Relaxed structures: Im-3m Na(100) on I4mm Pb2ZrTiO6(110) [perovskite (100)]

2 cells of Na(100) on 1 of Pb2ZrTiO6(110), with [011] along [1-11]; the film is strained by −0.9% and −3.9% in the plane and +4.0% along its normal. The learned potential PET-MAD placed the film on the substrate, for up to three pairs of terminations. DFT then relaxed up to 6 Å on each side of the interface, with the rest of the substrate held and the rest of the film rigid, and the same atoms of each slab alone.

The interface (Na12O30Pb10Ti5Zr5), relaxed in r2SCAN+rVV10:
62
Lattice="5.7721 0 0 -0.1768 5.7694 0 0 0 44.8" pbc="T T F"
Pb 1.295 1.424 7.094
O 4.802 1.561 7.065
O 1.714 3.699 7.195
Pb 4.099 3.858 7.164
Ti 1.473 4.09 9.016
O -0.028 5.157 8.956
O 2.815 5.531 8.983
Zr 4.496 1.129 9.059
O 3.434 2.858 9.115
O 0.628 2.261 9.16
O 1.745 3.916 11.027
O 4.719 1.111 11.148
Pb 4.185 4.093 11.12
Pb 1.432 1.33 11.173
Ti 4.495 1.239 13.106
O 0.276 2.449 13.106
O 3.178 2.515 13.106
Zr 1.508 4.136 13.106
O 3.156 5.418 13.106
O 0.105 5.496 13.106
O 4.691 1.049 15.056
Pb 1.448 1.395 15.115
Pb 4.246 4.279 15.115
O 1.716 3.934 15.174
Zr 4.482 1.251 17.124
O 0.358 2.534 17.124
O 3.08 2.611 17.124
Ti 1.52 4.124 17.124
O 3.074 5.334 17.124
O 0.204 5.4 17.124
Pb 1.448 1.395 19.134
O 1.716 3.934 19.075
Pb 4.246 4.279 19.134
O 4.691 1.049 19.192
Ti 4.482 1.252 21.132
Zr 1.536 4.107 21.12
O 0.282 2.443 21.184
O 3.167 2.534 21.169
O 3.154 5.42 21.187
O 0.111 5.481 21.272
Pb 1.403 1.309 23.084
Pb 4.334 4.327 23.08
O 4.667 1.072 23.165
O 1.718 3.926 23.229
Ti 1.534 4.11 25.051
Zr 4.467 1.264 25.173
O 0.194 5.407 25.214
O 0.282 2.621 25.32
O 2.981 5.406 25.319
O 3.056 2.632 25.399
Na 1.632 1.163 26.637
Na 4.482 4.101 26.636
Na 4.582 1.161 29.133
Na 1.595 4.06 29.176
Na 1.69 1.173 31.341
Na 4.484 4.054 31.341
Na 4.573 1.171 33.698
Na 1.599 4.056 33.698
Na 1.679 1.16 35.861
Na 4.477 4.045 35.861
Na 4.567 1.163 38.059
Na 1.593 4.048 38.059

The strained slab of Im-3m Na(100) alone (Na12), relaxed in r2SCAN+rVV10:
12
Lattice="5.7721 0 0 -0.1768 5.7694 0 0 0 24" pbc="T T F"
Na 1.685 1.18 6.354
Na 4.483 4.066 6.354
Na 4.567 1.182 8.621
Na 1.594 4.065 8.621
Na 1.68 1.183 10.834
Na 4.478 4.067 10.835
Na 4.566 1.184 13.098
Na 1.591 4.069 13.098
Na 1.672 1.173 15.261
Na 4.469 4.058 15.261
Na 4.56 1.176 17.459
Na 1.585 4.061 17.459

The interface (Na12O30Pb10Ti5Zr5), relaxed in r2SCAN+rVV10:
62
Lattice="5.7721 0 0 -0.1768 5.7694 0 0 0 44.8" pbc="T T F"
O 0.216 2.483 6.885
O 0.097 5.491 6.949
O 3.113 5.479 6.893
O 3.178 2.519 6.971
Zr 1.514 4.131 6.968
Ti 4.5 1.241 7.068
Pb 4.305 4.229 8.736
Pb 1.519 1.359 8.761
O 4.66 1.079 8.864
O 1.671 3.965 8.916
Zr 4.483 1.246 10.945
O 0.354 2.541 10.934
O 3.076 2.59 10.896
Ti 1.515 4.126 10.936
O 3.079 5.32 10.93
O 0.221 5.396 10.919
Pb 1.448 1.395 12.92
O 1.716 3.934 12.861
Pb 4.246 4.279 12.92
O 4.691 1.049 12.979
Ti 4.495 1.239 14.929
O 0.276 2.449 14.929
O 3.178 2.515 14.929
Zr 1.508 4.136 14.929
O 3.156 5.418 14.929
O 0.105 5.496 14.929
O 4.691 1.049 16.879
Pb 1.448 1.395 16.938
Pb 4.246 4.279 16.938
O 1.716 3.934 16.997
Zr 4.482 1.251 18.948
O 0.358 2.534 18.948
O 3.08 2.611 18.948
Ti 1.52 4.124 18.948
O 3.074 5.334 18.948
O 0.204 5.4 18.948
Pb 1.501 1.424 20.887
O 1.689 3.917 20.895
Pb 4.359 4.337 20.942
O 4.673 1.015 21.014
O 0.414 2.31 22.841
O -0.054 5.268 22.937
Ti 4.525 1.3 22.981
O 3.311 2.672 23.034
Zr 1.604 4.13 22.979
O 3.031 5.579 23.034
Pb 4.603 4.449 24.827
O 4.883 1.076 24.876
Pb 1.427 1.487 24.931
O 1.252 3.8 25.002
Na 4.393 1.488 27.048
Na 1.597 4.337 27.141
Na 1.551 1.474 29.254
Na 4.431 4.401 29.306
Na 4.455 1.518 31.555
Na 1.521 4.388 31.559
Na 1.589 1.516 33.922
Na 4.387 4.4 33.922
Na 4.467 1.504 36.085
Na 1.493 4.389 36.085
Na 1.583 1.507 38.282
Na 4.381 4.392 38.282
